Relaxed structures: BaCrNiAs2

Hydrostatic pressure was applied to BaCrNiAs2. The atoms and the lattice relaxed at each pressure.

BaCrNiAs2 (I-4m2), spin-polarized, relaxed in optPBE-vdW (VASP):
{"group": "I-4m2", "cell": {"a": 4.007, "c": 13.211}, "sites": [["As", "4e", 0, 0, 0.3545], ["Ba", "2a", 0, 0, 0], ["Cr", "2c", 0, 0.5, 0.25], ["Ni", "2d", 0, 0.5, 0.75]]}

BaCrNiAs2 (I-4m2), at 4 GPa, spin-polarized, relaxed in r2SCAN (our DFT code) (doubtful):
{"group": "I-4m2", "cell": {"a": 3.929, "c": 12.934}, "sites": [["As", "4e", 0, 0, 0.3562], ["Ba", "2a", 0, 0, 0], ["Cr", "2c", 0, 0.5, 0.25], ["Ni", "2d", 0, 0.5, 0.75]]}

BaCrNiAs2 (I-4m2), at 4 GPa, spin-polarized, relaxed in PBEsol (our DFT code):
{"group": "I-4m2", "cell": {"a": 3.859, "c": 12.673}, "sites": [["As", "4e", 0, 0, 0.3566], ["Ba", "2a", 0, 0, 0], ["Cr", "2c", 0, 0.5, 0.25], ["Ni", "2d", 0, 0.5, 0.75]]}

BaCrNiAs2 (I-4m2), at 4 GPa, spin-polarized, relaxed in optPBE-vdW (VASP):
{"group": "I-4m2", "cell": {"a": 3.94, "c": 12.919}, "sites": [["As", "4e", 0, 0, 0.3568], ["Ba", "2a", 0, 0, 0], ["Cr", "2c", 0, 0.5, 0.25], ["Ni", "2d", 0, 0.5, 0.75]]}

BaCrNiAs2 (I-4m2), at 8 GPa, spin-polarized, relaxed in r2SCAN (our DFT code) (doubtful):
{"group": "I-4m2", "cell": {"a": 3.878, "c": 12.705}, "sites": [["As", "4e", 0, 0, 0.3577], ["Ba", "2a", 0, 0, 0], ["Cr", "2c", 0, 0.5, 0.25], ["Ni", "2d", 0, 0.5, 0.75]]}

BaCrNiAs2 (I-4m2), at 8 GPa, spin-polarized, relaxed in PBEsol (our DFT code):
{"group": "I-4m2", "cell": {"a": 3.819, "c": 12.432}, "sites": [["As", "4e", 0, 0, 0.3584], ["Ba", "2a", 0, 0, 0], ["Cr", "2c", 0, 0.5, 0.25], ["Ni", "2d", 0, 0.5, 0.75]]}

BaCrNiAs2 (I-4m2), at 8 GPa, spin-polarized, relaxed in optPBE-vdW (VASP):
{"group": "I-4m2", "cell": {"a": 3.891, "c": 12.67}, "sites": [["As", "4e", 0, 0, 0.3586], ["Ba", "2a", 0, 0, 0], ["Cr", "2c", 0, 0.5, 0.25], ["Ni", "2d", 0, 0.5, 0.75]]}

BaCrNiAs2 (I-4m2), at 12 GPa, spin-polarized, relaxed in r2SCAN (our DFT code):
{"group": "I-4m2", "cell": {"a": 3.835, "c": 12.511}, "sites": [["As", "4e", 0, 0, 0.3591], ["Ba", "2a", 0, 0, 0], ["Cr", "2c", 0, 0.5, 0.25], ["Ni", "2d", 0, 0.5, 0.75]]}

BaCrNiAs2 (I-4m2), at 12 GPa, spin-polarized, relaxed in PBEsol (our DFT code):
{"group": "I-4m2", "cell": {"a": 3.785, "c": 12.22}, "sites": [["As", "4e", 0, 0, 0.3598], ["Ba", "2a", 0, 0, 0], ["Cr", "2c", 0, 0.5, 0.25], ["Ni", "2d", 0, 0.5, 0.75]]}

BaCrNiAs2 (I-4m2), at 12 GPa, spin-polarized, relaxed in optPBE-vdW (VASP):
{"group": "I-4m2", "cell": {"a": 3.852, "c": 12.452}, "sites": [["As", "4e", 0, 0, 0.36], ["Ba", "2a", 0, 0, 0], ["Cr", "2c", 0, 0.5, 0.25], ["Ni", "2d", 0, 0.5, 0.75]]}

BaCrNiAs2 (I-4m2), at 16 GPa, spin-polarized, relaxed in r2SCAN (our DFT code):
{"group": "I-4m2", "cell": {"a": 3.799, "c": 12.34}, "sites": [["As", "4e", 0, 0, 0.3602], ["Ba", "2a", 0, 0, 0], ["Cr", "2c", 0, 0.5, 0.25], ["Ni", "2d", 0, 0.5, 0.75]]}

BaCrNiAs2 (I-4m2), at 16 GPa, spin-polarized, relaxed in PBEsol (our DFT code):
{"group": "I-4m2", "cell": {"a": 3.758, "c": 12.026}, "sites": [["As", "4e", 0, 0, 0.3611], ["Ba", "2a", 0, 0, 0], ["Cr", "2c", 0, 0.5, 0.25], ["Ni", "2d", 0, 0.5, 0.75]]}

BaCrNiAs2 (I-4m2), at 16 GPa, spin-polarized, relaxed in optPBE-vdW (VASP):
{"group": "I-4m2", "cell": {"a": 3.819, "c": 12.256}, "sites": [["As", "4e", 0, 0, 0.3612], ["Ba", "2a", 0, 0, 0], ["Cr", "2c", 0, 0.5, 0.25], ["Ni", "2d", 0, 0.5, 0.75]]}
